Relaxed surfaces of HgSnAg2S4 (I-42m)

Miller indices refer to the conventional cell with roughly a = 5.8 Å, c = 11.7 Å. A slab's termination, or an adsorbate's site, needn't be the most stable one. Unless it was free, the lattice is the bulk crystal's, which may come from another functional.

A (001) slab (6 Ag, 3 Hg, 12 S and 3 Sn atoms), relaxed in r2SCAN+rVV10:
24
Lattice="5.7203 0 0 0 5.7203 0 0 0 32.2271" pbc="T T F"
Ag 0 2.86 8.412
S 3.974 1.319 8.66
S 1.746 4.401 8.66
Hg 0 0 10.073
Sn 2.86 2.86 10.189
S 1.443 1.52 11.626
S 4.277 4.2 11.626
Ag 2.86 0 13.056
Ag 0 2.86 13.225
S 4.33 1.338 14.654
S 1.391 4.382 14.654
Sn 0 0 16.114
Hg 2.86 2.86 16.114
S 1.391 1.338 17.574
S 4.33 4.382 17.574
Ag 0 2.86 19.002
Ag 2.86 0 19.171
S 4.277 1.52 20.601
S 1.443 4.2 20.601
Sn 2.86 2.86 22.038
Hg 0 0 22.154
S 1.746 1.319 23.567
S 3.974 4.401 23.567
Ag 0 2.86 23.815

A (001) slab (6 Ag, 3 Hg, 12 S and 3 Sn atoms), relaxed in r2SCAN+rVV10 with the first 12 atoms held:
24
Lattice="5.7203 0 0 0 5.7203 0 0 0 30.7679" pbc="T T F"
S 4.356 1.364 11.683
S 1.364 4.356 11.683
Sn 0 0 13.142
Hg 2.86 2.86 13.142
S 1.364 1.364 14.602
S 4.356 4.356 14.602
Ag 2.86 0 16.114
Ag 0 2.86 16.114
S 4.224 1.496 17.626
S 1.496 4.224 17.626
Hg 0 0 19.085
Sn 2.86 2.86 19.085
Sn 2.86 2.86 6.861
Hg 0 0 7.89
S 1.687 1.687 8.692
S 4.033 4.033 8.692
Ag 2.86 0 10.183
Ag 0 2.86 10.183
S 1.515 1.515 20.539
S 4.205 4.205 20.539
Ag 2.86 0 22.171
Ag 0 2.86 22.171
S 5 0.72 23.197
S 0.72 5 23.197

A (001) slab (6 Ag, 3 Hg, 12 S and 3 Sn atoms), relaxed in r2SCAN+rVV10 with the first 12 atoms held:
24
Lattice="5.7203 0 0 0 5.7203 0 0 0 30.7679" pbc="T T F"
S 4.356 1.364 11.683
S 1.364 4.356 11.683
Sn 0 0 13.142
Hg 2.86 2.86 13.142
S 1.364 1.364 14.602
S 4.356 4.356 14.602
Ag 2.86 0 16.114
Ag 0 2.86 16.114
S 4.224 1.496 17.626
S 1.496 4.224 17.626
Hg 0 0 19.085
Sn 2.86 2.86 19.085
Sn 2.86 2.86 6.896
Hg 0 0 7.782
S 1.68 1.68 8.701
S 4.04 4.04 8.701
Ag 2.86 0 10.178
Ag 0 2.86 10.178
S 1.513 1.513 20.541
S 4.207 4.207 20.541
Ag 2.86 0 22.159
Ag 0 2.86 22.159
S 5 0.72 23.229
S 0.72 5 23.229

A (101) slab (12 Ag, 6 Hg, 24 S and 6 Sn atoms), relaxed in r2SCAN+rVV10 with the first 22 atoms held:
48
Lattice="7.1884 0 0 -2.6363 10.496 0 0 0 29.863" pbc="T T F"
S 0.121 1.578 11.639
S 2.397 6.826 11.639
Hg 4.912 0.987 12.354
Hg 0 6.235 12.354
S 3.706 3.141 13.07
S -1.206 8.389 13.07
Ag 1.318 2.546 13.643
Ag 3.594 7.794 13.643
S 0.016 4.598 14.335
S 2.292 9.846 14.335
Sn 4.912 4.105 14.931
Sn 0 9.353 14.931
S 1.43 0.867 15.528
S 3.706 6.115 15.528
Ag 6.231 0.415 16.22
Ag 1.318 5.663 16.22
S 5.033 2.565 16.793
S 0.121 7.813 16.793
Hg 2.636 1.974 17.509
Hg 4.912 7.222 17.509
S 1.43 4.128 18.224
S 3.706 9.376 18.224
S 1.12 7.772 7.649
S 5.919 2.366 7.92
Hg 6.682 0.198 8.338
S 2.112 3.802 8.888
Ag -0.525 6.652 8.917
S 4.574 8.551 9.126
Ag 3.673 1.963 9.173
Sn 2.154 8.243 9.686
Sn 0.022 3.229 9.842
S 1.068 10.333 10.443
S 5.797 5.091 10.506
Ag 3.277 4.487 10.97
Ag -1.398 9.864 10.976
Ag 6.236 3.357 18.894
Ag 1.353 8.63 18.863
S 2.748 0.289 19.45
S 4.888 5.51 19.411
Sn 0.398 0.065 19.999
Sn 2.64 4.816 20.187
S 1.265 6.865 20.741
Ag 4.103 1.915 20.83
S 6.53 1.951 20.92
Ag -1.256 7.128 20.891
Hg 3.083 8.078 21.573
S 2.808 3.576 22.114
S -2.074 9.135 22.069
